Relaxed structures: Pm-3m SrTl(100) on Fm-3m HfC(100)

5 cells of SrTl(100) on 8 of HfC(100), with [02-1] along [001]; the film is strained by +2.7% and +2.7% in the plane and −2.5% along its normal. The learned potential PET-MAD placed the film on the substrate, for up to three pairs of terminations. DFT then relaxed up to 6 Å on each side of the interface, with the rest of the substrate held and the rest of the film rigid, and the same atoms of each slab alone.

The interface (40 C, 40 Hf, 15 Sr and 15 Tl atoms), relaxed in r2SCAN+rVV10:
110
Lattice="6.5507 6.5507 0 -6.5507 6.5507 0 0 0 34.56" pbc="T T F"
C -1.639 4.91 6.512
C 1.636 4.91 6.512
C 4.912 4.91 6.512
C -4.915 8.185 6.512
C -1.639 8.186 6.512
C 1.636 8.185 6.512
C 4.912 8.185 6.512
C 1.636 11.461 6.512
Hf -0.001 0 6.593
Hf -3.276 3.275 6.593
Hf -0.001 3.275 6.593
Hf 3.275 3.275 6.593
Hf -3.276 6.551 6.593
Hf -0.001 6.551 6.593
Hf 3.275 6.551 6.593
Hf -0.001 9.826 6.593
C -0.002 3.273 8.796
C 3.273 3.273 8.796
C -3.277 6.549 8.796
C -0.002 6.549 8.796
C 3.273 6.548 8.796
C 6.549 6.549 8.796
C -0.002 9.824 8.796
C 3.273 9.824 8.796
Hf -1.637 1.639 8.851
Hf 1.638 1.638 8.851
Hf -4.912 4.914 8.851
Hf -1.637 4.914 8.851
Hf 1.638 4.914 8.851
Hf 4.913 4.914 8.851
Hf -1.637 8.189 8.851
Hf 1.638 8.189 8.851
Hf 0 0 11.128
C -1.638 1.638 11.128
C 1.638 1.638 11.128
Hf -3.275 3.275 11.128
Hf 0 3.275 11.128
Hf 3.275 3.275 11.128
C -4.913 4.913 11.128
C -1.638 4.913 11.128
C 1.638 4.913 11.128
C 4.913 4.913 11.128
Hf -3.275 6.551 11.128
Hf 0 6.551 11.128
Hf 3.275 6.551 11.128
C -1.638 8.188 11.128
C 1.638 8.188 11.128
Hf 0 9.826 11.128
Hf 1.634 1.635 13.427
Hf -4.912 4.917 13.404
Hf -1.635 4.917 13.425
Hf 1.635 4.909 13.415
Hf 4.912 4.916 13.411
Hf -1.637 8.19 13.415
Hf 1.639 8.188 13.409
Hf 4.912 8.187 13.417
C -3.276 3.28 13.465
C -0.003 3.273 13.468
C 3.278 3.277 13.464
C -3.278 6.548 13.475
C 3.274 6.548 13.467
C 0.001 6.553 13.464
C 0.005 9.833 13.46
C 0 13.097 13.476
Hf -0.004 3.273 15.681
C -1.631 4.925 15.729
C 1.641 4.914 15.717
Hf -3.279 6.547 15.688
Hf 3.265 6.547 15.676
Hf 0.017 6.569 15.674
C -4.914 8.184 15.711
C -1.632 8.198 15.703
C 4.904 8.188 15.721
Hf -3.259 9.838 15.666
Hf 0.015 9.838 15.651
Hf 3.262 9.826 15.659
Hf -0.016 13.075 15.684
C 4.915 4.916 15.763
C 1.64 8.195 15.751
C 1.633 11.447 15.859
Tl -1.466 8.397 18.042
Tl 1.672 4.784 18.109
Tl -4.968 8.102 18.075
Tl 4.608 8.144 18.086
Tl -1.574 5.077 18.182
Sr 1.73 11.117 18.717
Sr 4.513 5.225 19.85
Sr 0.832 7.068 20.246
Sr -0.307 2.945 20.469
Sr -3.085 7.874 20.665
Tl -5.83 6.449 22.017
Tl -0.279 9.673 22.083
Tl 3.552 8.091 22.23
Tl 2.264 4.226 22.322
Tl -1.701 5.406 22.407
Sr -0.384 2.846 24.124
Sr 4.856 5.466 24.124
Sr 0.926 6.777 24.124
Sr -3.005 8.087 24.124
Sr 2.236 10.707 24.124
Tl 2.236 4.16 26.212
Tl -1.694 5.47 26.212
Tl -5.625 6.78 26.212
Tl 3.546 8.09 26.212
Tl -0.384 9.4 26.212
Sr -0.385 2.845 27.982
Sr 4.855 5.465 27.982
Sr 0.925 6.775 27.982
Sr -3.006 8.085 27.982
Sr 2.235 10.706 27.982

The strained slab of Pm-3m SrTl(100) alone (15 Sr and 15 Tl atoms), relaxed in r2SCAN+rVV10:
30
Lattice="6.5507 6.5507 0 -6.5507 6.5507 0 0 0 23.04" pbc="T T F"
Tl -0.424 9.221 6.645
Tl 0.598 0.647 6.823
Tl 3.88 8.464 6.806
Tl 1.943 3.857 6.878
Tl -1.355 5.289 6.878
Sr 4.801 5.432 8.605
Sr 2.163 10.809 8.613
Sr 1.038 6.845 8.694
Sr -2.979 8.028 8.685
Sr -0.401 2.893 9.034
Tl 2.308 4.19 10.643
Tl -5.628 6.737 10.638
Tl -0.389 9.433 10.582
Tl -1.724 5.544 10.653
Tl 3.505 8.099 10.65
Sr -0.387 2.869 12.582
Sr 4.853 5.489 12.582
Sr 0.923 6.799 12.582
Sr -3.008 8.11 12.582
Sr 2.233 10.73 12.582
Tl 2.233 4.182 14.67
Tl -1.697 5.492 14.67
Tl -5.628 6.803 14.67
Tl 3.543 8.113 14.67
Tl -0.387 9.423 14.67
Sr -0.388 2.868 16.44
Sr 4.852 5.488 16.44
Sr 0.922 6.798 16.44
Sr -3.008 8.108 16.44
Sr 2.232 10.728 16.44

The interface (40 C, 40 Hf, 15 Sr and 15 Tl atoms), relaxed in r2SCAN+rVV10:
110
Lattice="6.5507 6.5507 0 -6.5507 6.5507 0 0 0 35.84" pbc="T T F"
C -1.639 4.91 7.078
C 1.636 4.91 7.078
C 4.912 4.91 7.078
C -4.915 8.185 7.078
C -1.639 8.186 7.078
C 1.636 8.185 7.078
C 4.912 8.185 7.078
C 1.636 11.461 7.078
Hf -0.001 0 7.159
Hf -3.276 3.275 7.159
Hf -0.001 3.275 7.159
Hf 3.275 3.275 7.159
Hf -3.276 6.551 7.159
Hf -0.001 6.551 7.159
Hf 3.275 6.551 7.159
Hf -0.001 9.826 7.159
Hf -1.637 1.639 9.417
Hf 1.638 1.638 9.417
C -0.002 3.273 9.362
C 3.273 3.273 9.362
Hf -4.912 4.914 9.417
Hf -1.637 4.914 9.417
Hf 1.638 4.914 9.417
Hf 4.913 4.914 9.417
C -3.277 6.549 9.362
C -0.002 6.549 9.362
C 3.273 6.548 9.362
C 6.549 6.549 9.362
Hf -1.637 8.189 9.417
Hf 1.638 8.189 9.417
C -0.002 9.824 9.362
C 3.273 9.824 9.362
Hf 0 0 11.694
C -1.638 1.638 11.694
C 1.638 1.638 11.694
Hf -3.275 3.275 11.694
Hf 0 3.275 11.694
Hf 3.275 3.275 11.694
C -4.913 4.913 11.694
C -1.638 4.913 11.694
C 1.638 4.913 11.694
C 4.913 4.913 11.694
Hf -3.275 6.551 11.694
Hf 0 6.551 11.694
Hf 3.275 6.551 11.694
C -1.638 8.188 11.694
C 1.638 8.188 11.694
Hf 0 9.826 11.694
Hf -1.629 1.643 13.972
C 0.007 3.272 14.035
Hf -4.918 4.926 13.99
Hf -1.648 4.909 13.974
Hf 1.645 4.904 13.956
C -0.004 6.54 14.013
C 3.277 6.561 14.007
Hf -4.905 8.176 13.989
Hf -1.646 8.181 13.978
Hf 1.628 8.198 13.957
C -3.263 9.823 14.039
C -0.011 9.83 14.04
C 3.267 9.829 14.035
Hf -1.628 11.47 13.974
C 0 0.008 14.063
C -3.274 6.544 14.067
Hf 3.256 6.578 16.142
Hf 0.027 3.285 16.197
Hf 0.019 6.52 16.154
Hf -3.253 9.843 16.209
Hf -0.019 9.817 16.21
Hf 3.246 9.81 16.201
Hf -0.018 0.029 16.274
C 1.669 4.918 16.335
Hf -3.257 6.526 16.287
C 1.604 8.178 16.337
C -1.656 1.665 16.397
C -1.621 4.881 16.411
C 4.896 4.946 16.413
C -4.892 8.203 16.427
C -1.618 8.163 16.422
C 1.618 11.453 16.427
Sr -1.627 3.417 19.113
Sr 3.756 5.78 19.116
Sr -0.458 7.506 19.114
Sr -4.426 8.53 19.143
Sr 1.154 11.259 19.149
Tl -0.376 0.717 21.019
Tl 0.971 4.728 21.014
Tl -2.897 6.025 21.015
Tl 2.34 8.548 21.015
Tl -1.635 9.915 21.107
Sr -1.629 3.37 22.934
Sr -4.27 8.611 22.937
Sr 1.007 11.225 22.934
Sr 3.599 5.986 22.964
Sr -0.307 7.297 22.957
Tl -0.321 0.748 24.85
Tl 0.99 4.679 24.85
Tl -2.941 5.989 24.85
Tl 2.3 8.609 24.85
Tl -1.631 9.919 24.85
Sr -1.629 3.366 26.772
Sr 3.611 5.987 26.772
Sr -0.319 7.297 26.772
Sr -4.25 8.607 26.772
Sr 0.991 11.227 26.772
Tl -0.314 0.742 28.62
Tl 0.996 4.673 28.62
Tl -2.934 5.983 28.62
Tl 2.307 8.603 28.62
Tl -1.624 9.913 28.62

The strained slab of Pm-3m SrTl(100) alone (15 Sr and 15 Tl atoms), relaxed in r2SCAN+rVV10:
30
Lattice="6.5507 6.5507 0 -6.5507 6.5507 0 0 0 23.04" pbc="T T F"
Sr -1.623 3.37 6.827
Sr 3.615 5.99 6.821
Sr -0.318 7.302 6.825
Sr -4.248 8.61 6.828
Sr 0.997 11.23 6.825
Tl -0.318 0.746 8.611
Tl 0.996 4.684 8.611
Tl -2.935 5.989 8.612
Tl 2.305 8.608 8.608
Tl -1.625 9.924 8.607
Sr -1.625 3.368 10.654
Sr 3.614 5.989 10.654
Sr -0.317 7.301 10.654
Sr -4.246 8.61 10.654
Sr 0.994 11.228 10.654
Tl -0.317 0.749 12.597
Tl 0.994 4.679 12.597
Tl -2.937 5.989 12.597
Tl 2.304 8.61 12.597
Tl -1.627 9.92 12.597
Sr -1.626 3.367 14.518
Sr 3.615 5.987 14.518
Sr -0.315 7.297 14.518
Sr -4.246 8.607 14.518
Sr 0.995 11.227 14.518
Tl -0.31 0.743 16.366
Tl 1 4.673 16.366
Tl -2.93 5.983 16.366
Tl 2.31 8.603 16.366
Tl -1.62 9.914 16.366
